Relaxed structures: Pm-3m HoTl(110) on R32 Ni3S2(10-11)

5 cells of HoTl(110) on 6 of Ni3S2(10-11), with [1-1-2] along [11-2-3]; the film is strained by +1.9% and −3.2% in the plane and +1.6% along its normal. The learned potential PET-MAD placed the film on the substrate, for up to three pairs of terminations. DFT then relaxed up to 6 Å on each side of the interface, with the rest of the substrate held and the rest of the film rigid, and the same atoms of each slab alone.

The interface (25 Ho, 54 Ni, 36 S and 25 Tl atoms), relaxed in r2SCAN+rVV10:
140
Lattice="4.0993 8.0423 0 -7.9647 8.0423 0 0 0 38.4" pbc="T T F"
S -2.967 5.072 7.446
S 1.054 5.072 7.446
S -6.949 9.093 7.446
S -2.928 9.093 7.446
S 1.093 9.093 7.446
S -2.889 13.114 7.446
Ni -0.966 4.24 7.579
Ni -4.949 8.261 7.579
Ni -0.927 8.261 7.579
Ni 3.094 8.261 7.579
Ni -4.91 12.283 7.579
Ni -0.888 12.283 7.579
Ni -2.924 3.072 8.439
Ni 1.098 3.072 8.439
Ni -6.906 7.093 8.439
Ni -2.885 7.093 8.439
Ni 1.137 7.093 8.439
Ni -2.846 11.114 8.439
Ni 0.121 1.109 9.537
S -0.899 3.098 9.47
Ni -3.861 5.13 9.537
Ni 0.16 5.13 9.537
S -4.882 7.119 9.47
S -0.86 7.119 9.47
S 3.161 7.119 9.47
Ni -3.822 9.151 9.537
Ni 0.199 9.151 9.537
S -4.843 11.14 9.47
S -0.821 11.14 9.47
Ni -3.783 13.172 9.537
Ni -0.928 4.065 11.469
S -2.916 5.063 11.514
S 1.106 5.063 11.514
Ni -4.91 8.086 11.469
Ni -0.889 8.086 11.469
Ni 3.133 8.086 11.469
S -6.898 9.084 11.514
S -2.877 9.084 11.514
S 1.145 9.084 11.514
Ni -4.871 12.107 11.469
Ni -0.85 12.107 11.469
S -2.838 13.105 11.514
Ni -2.927 3.034 12.493
Ni 1.094 3.034 12.493
Ni -6.91 7.055 12.493
Ni -2.888 7.055 12.493
Ni 1.133 7.055 12.493
Ni -2.849 11.076 12.493
Ni 0.036 1.044 13.527
S -0.933 3.036 13.47
Ni -3.943 5.052 13.51
Ni 0.075 5.054 13.526
S -4.906 7.065 13.482
S -0.882 7.06 13.468
S 3.131 7.091 13.505
Ni -3.899 9.095 13.496
Ni 0.139 9.085 13.534
S -4.874 11.106 13.48
S -0.849 11.08 13.479
Ni -3.865 13.128 13.511
Ni -1.021 3.972 15.48
S -3.015 4.94 15.529
S 1.024 5.006 15.534
Ni -0.933 8.016 15.468
Ni -4.967 8.098 15.472
S -2.924 9.027 15.485
S -6.947 9.092 15.535
Ni -4.913 12.109 15.473
Ni -0.908 12.071 15.48
S -2.88 13.122 15.501
Ni 3.103 8.097 15.559
S 1.079 8.996 15.583
Ni -2.965 6.936 16.476
Ni -2.894 11.051 16.459
Ni 1.037 3.003 16.626
Ni 1.108 6.985 16.603
Ni -6.919 7.083 16.57
Ni 1.06 10.948 16.65
S -1.011 6.967 17.422
S -1.032 3.021 17.515
S -4.879 7.048 17.517
S -0.991 10.984 17.514
S -4.86 11.16 17.477
Ni -4.069 4.949 17.648
Ni -0.042 5.034 17.588
S 3.148 7.04 17.593
Ni -3.788 13.108 17.594
Ni -0.125 8.944 17.687
Ni -5.698 9.105 17.683
Ni -0.18 1.028 17.919
Ho -3.019 9.008 18.334
Ho 2.041 5.281 19.329
Ho -6.677 7 19.494
Ho -1.109 3.992 19.923
Ho -0.209 10.651 19.955
Tl 2.45 8.743 20.098
Tl -6.227 10.075 20.076
Tl -3.061 12.014 20.081
Tl -3.717 5.694 20.154
Tl -0.613 7.403 20.167
Tl -5.032 7.979 22.429
Tl -4.203 14.332 22.426
Ho 0.127 1.456 22.644
Tl 0.579 4.761 22.603
Ho -2.228 6.456 22.646
Tl -1.848 9.611 22.596
Ho -4.655 11.135 22.554
Tl -2.664 3.192 22.699
Ho 1.04 7.934 22.662
Ho -1.397 12.857 22.656
Ho -1.044 3.93 25.289
Tl -3.843 5.538 25.289
Ho 2.189 5.538 25.289
Ho -6.642 7.147 25.289
Tl -0.61 7.147 25.289
Ho -3.41 8.755 25.289
Tl 2.622 8.755 25.289
Tl -6.209 10.363 25.289
Ho -0.177 10.363 25.289
Tl -2.976 11.972 25.289
Ho 0.137 1.516 27.996
Tl -2.663 3.126 27.997
Tl 0.57 4.735 27.997
Ho -2.229 6.341 27.996
Ho 1.004 7.95 27.996
Tl -5.029 7.952 27.997
Tl -1.796 9.56 27.997
Ho -4.595 11.167 27.996
Ho -1.362 12.775 27.996
Tl -4.162 14.386 27.997
Ho -1.046 3.92 30.705
Ho 2.187 5.528 30.705
Ho -6.645 7.137 30.705
Ho -3.412 8.745 30.705
Ho -0.18 10.354 30.705
Tl -3.845 5.524 30.86
Tl -0.612 7.132 30.86
Tl 2.621 8.741 30.86
Tl -6.211 10.349 30.86
Tl -2.978 11.958 30.86

The strained slab of Pm-3m HoTl(110) alone (25 Ho and 25 Tl atoms), relaxed in r2SCAN+rVV10:
50
Lattice="4.0993 8.0423 0 -7.9647 8.0423 0 0 0 25.6" pbc="T T F"
Tl -3.49 4.88 7.279
Tl -0.257 6.488 7.278
Tl 2.976 8.097 7.279
Tl -5.856 9.705 7.279
Tl -2.623 11.314 7.279
Ho -0.712 3.32 7.417
Ho -6.31 6.537 7.417
Ho -3.077 8.146 7.417
Ho 0.155 9.754 7.416
Ho -5.444 12.971 7.417
Ho 0.291 1.233 10.122
Tl -2.504 2.841 10.075
Tl 0.73 4.45 10.075
Ho -2.075 6.058 10.121
Tl -4.869 7.666 10.075
Ho 1.157 7.667 10.121
Tl -1.637 9.274 10.075
Ho -4.441 10.884 10.122
Ho -1.209 12.492 10.122
Tl -4.003 14.101 10.075
Ho -0.998 3.851 12.774
Tl -3.797 5.459 12.774
Ho 2.235 5.459 12.774
Ho -6.597 7.068 12.774
Tl -0.565 7.068 12.774
Ho -3.364 8.676 12.774
Tl 2.668 8.676 12.774
Tl -6.163 10.285 12.774
Ho -0.131 10.285 12.774
Tl -2.931 11.893 12.774
Ho 0.183 1.437 15.482
Tl -2.617 3.048 15.482
Tl 0.616 4.656 15.482
Ho -2.183 6.263 15.482
Tl -4.983 7.873 15.482
Ho 1.05 7.871 15.482
Tl -1.75 9.481 15.482
Ho -4.549 11.088 15.482
Ho -1.316 12.696 15.482
Tl -4.116 14.307 15.482
Ho -1 3.841 18.191
Ho 2.232 5.45 18.191
Ho -6.599 7.058 18.191
Ho -3.366 8.666 18.191
Ho -0.134 10.275 18.191
Tl -3.799 5.445 18.345
Tl -0.566 7.054 18.345
Tl 2.667 8.662 18.345
Tl -6.165 10.271 18.345
Tl -2.932 11.879 18.345
